Relaxed surfaces of VO2H (Cmc21)

Miller indices refer to the conventional cell with roughly a = 3.0 Å, b = 12.2 Å, c = 3.9 Å. A slab's termination, or an adsorbate's site, needn't be the most stable one. Unless it was free, the lattice is the bulk crystal's, which may come from another functional.

A (010) slab (8 H, 16 O and 8 V atoms), relaxed in r2SCAN+rVV10:
32
Lattice="4.9223 0 0 -1.2479 4.7867 0 0 0 26.4545" pbc="T T F"
H 4.751 0.135 7.329
H 1.67 2.525 7.332
O 4.168 0.586 7.95
O 1.084 2.977 7.95
V 0.159 1.794 9.272
V 1.996 4.187 9.272
O 1.685 0.602 9.611
O 3.522 2.995 9.611
O 4.146 0.601 10.668
O 1.061 2.994 10.667
V 2.62 1.793 11.005
V -0.465 4.187 11.005
O 1.675 0.604 12.33
O 3.512 2.997 12.33
H 2.242 0.163 13.017
H 4.079 2.556 13.017
H 0.699 1.359 13.438
H 2.537 3.753 13.438
O 0.132 1.8 14.124
O 1.97 4.194 14.124
V 4.162 0.594 15.45
V 1.076 2.987 15.45
O 2.602 1.794 15.787
O -0.483 4.188 15.787
O 0.141 1.795 16.843
O 1.979 4.189 16.843
V 1.701 0.594 17.183
V 3.538 2.987 17.183
O 2.623 1.78 18.505
O -0.458 4.17 18.505
H 3.205 1.33 19.127
H 0.128 3.717 19.121
